Relaxed structures: Zn0.1875Mg0.8125Se/MgS0.4375Te0.5625 on InP(110)

Each layer is strained to the substrate's lattice, and an alloy is one quasirandom cell.

Bulk MgS0.4375Te0.5625, strained in its (110) plane (16 Mg, 7 S and 9 Te atoms), relaxed in r2SCAN+rVV10:
32
Lattice="8.3226 0 0 0 11.77 0 0 0 8.9075" pbc="T T T"
S 2.067 4.442 1.208
Te 6.255 4.432 1.19
S 2.034 10.192 1.216
S 6.291 10.214 1.234
Mg 4.156 11.412 1.173
Mg 0.186 5.978 1.308
Mg 3.977 5.972 1.311
Mg 0.013 11.586 1.315
Mg 1.899 2.948 3.145
Mg 6.246 8.666 3.131
S 0.07 1.323 3.269
Te 4.089 1.342 3.282
Mg 6.415 2.729 3.334
S 0.07 7.45 3.264
S 4.094 7.463 3.264
Mg 2.078 8.888 3.329
Mg 0.178 0.022 5.356
Mg 0.015 6.195 5.37
Mg 4.146 6.196 5.371
Te 2.073 4.406 5.496
Te 6.249 4.445 5.473
S 2.021 10.187 5.467
Te 6.288 10.165 5.461
Mg 3.973 11.618 5.537
Te 0.072 1.276 7.847
Mg 6.248 2.954 7.779
Mg 2.029 9.262 7.8
Te 4.093 1.285 7.869
Te 0.076 7.379 7.856
Te 4.098 7.452 7.861
Mg 2.076 3.166 8.004
Mg 6.296 9.048 8

A superlattice of the two layers (58 Mg, 14 S, 32 Se, 18 Te and 6 Zn atoms), relaxed in r2SCAN:
128
Lattice="8.3226 0 0 0 11.77 0 0 0 34.4326" pbc="T T T"
Zn 0.024 0.002 1.121
Se 2.083 4.508 1.105
Se 6.234 4.531 1.095
Zn 0.011 5.875 1.124
Zn 4.143 5.899 1.098
Se 2.025 10.346 1.056
Se 6.303 10.382 1.157
Mg 4.149 11.761 1.18
Se 0.003 1.441 3.124
Mg 2.072 2.951 3.147
Mg 6.254 2.956 3.13
Se 0.001 7.287 3.139
Se 4.161 7.312 3.121
Mg 2.066 8.786 3.092
Se 4.163 1.495 3.217
Mg 6.257 8.787 3.152
Se 6.249 4.389 5.249
Se 2.082 10.238 5.225
Se 2.078 4.387 5.266
Mg 0.004 5.862 5.272
Mg 4.162 5.87 5.264
Se 6.243 10.244 5.268
Mg 0.003 11.743 5.254
Mg 4.16 11.743 5.275
Se 4.162 1.477 7.347
Se 0.004 1.424 7.395
Mg 6.254 2.947 7.359
Mg 2.073 2.953 7.383
Se 0.005 7.297 7.4
Se 4.161 7.317 7.403
Mg 2.069 8.807 7.36
Mg 6.258 8.801 7.389
Zn 0.01 0.001 9.42
Mg 4.164 -0.001 9.419
Se 2.084 4.51 9.435
Se 6.244 4.518 9.397
Zn 0.005 5.884 9.423
Zn 4.161 5.891 9.424
Se 2.028 10.338 9.418
Se 6.305 10.345 9.434
Se 0.003 1.447 11.431
Mg 6.255 2.97 11.441
Se 4.164 1.5 11.477
Mg 2.073 2.97 11.497
Se 0 7.277 11.457
Se 4.166 7.305 11.452
Mg 2.067 8.782 11.459
Mg 6.261 8.795 11.476
Mg 0.014 11.75 13.55
Mg 4.152 11.752 13.528
Se 2.085 4.372 13.646
Se 6.24 4.379 13.57
Mg 0.006 5.854 13.597
Mg 4.157 5.881 13.607
Se 2.084 10.255 13.559
Se 6.243 10.267 13.58
Mg 6.246 2.802 15.585
Se 0.041 1.371 15.718
Se 4.125 1.373 15.666
Se 0.022 7.37 15.665
Se 4.135 7.371 15.716
Mg 6.251 8.828 15.707
Mg 2.066 8.88 15.721
Mg 2.082 2.95 15.782
Mg 4.158 11.476 17.624
S 6.276 10.209 17.728
S 2.053 4.441 17.761
Te 6.263 4.429 17.796
Mg 0.171 6.001 17.819
S 2.044 10.212 17.789
Mg 0.002 11.623 17.809
Mg 3.984 5.953 17.869
Mg 1.901 2.954 19.705
Mg 6.242 8.693 19.665
S 0.074 1.316 19.813
Te 4.092 1.331 19.809
S 0.069 7.468 19.792
S 4.095 7.467 19.812
Mg 6.42 2.727 19.933
Mg 2.082 8.903 19.895
Mg 0.198 0.016 21.896
Mg 0.011 6.21 21.897
Mg 4.139 6.193 21.913
Te 2.062 4.417 22.041
S 2.036 10.186 22.034
Te 6.299 10.171 22.004
Te 6.249 4.457 22.052
Mg 3.987 11.615 22.075
Te 0.062 1.283 24.388
Te 4.097 1.305 24.402
Mg 6.253 2.98 24.359
Te 0.057 7.384 24.396
Te 4.095 7.439 24.411
Mg 2.029 9.242 24.356
Mg 2.062 3.168 24.536
Mg 6.274 9.056 24.54
S 2.058 4.446 26.641
Mg 4.148 11.435 26.618
Te 6.259 4.433 26.688
S 2.031 10.211 26.663
S 6.283 10.234 26.675
Mg 0.182 5.994 26.762
Mg 3.974 5.963 26.771
Mg 0.009 11.607 26.772
Mg 1.903 2.931 28.558
Mg 6.243 8.683 28.568
S 0.071 1.313 28.744
S 0.068 7.481 28.709
S 4.092 7.48 28.707
Te 4.093 1.325 28.761
Mg 6.418 2.725 28.831
Mg 2.079 8.909 28.772
Mg 0.186 0.021 30.843
Mg 4.148 6.181 30.793
Mg 8.315 6.224 30.812
Te 2.048 4.443 30.858
Te 6.253 4.459 30.948
Te 6.3 10.149 30.923
S 2.038 10.184 30.938
Mg 3.999 11.617 31.038
Mg 2.035 9.147 33.205
Te 0.015 1.375 33.294
Te 4.142 1.432 33.285
Mg 2.059 3.196 33.339
Te 4.117 7.363 33.328
Mg 6.257 3.158 33.369
Te 0.03 7.313 33.358
Mg 6.266 9.024 33.445
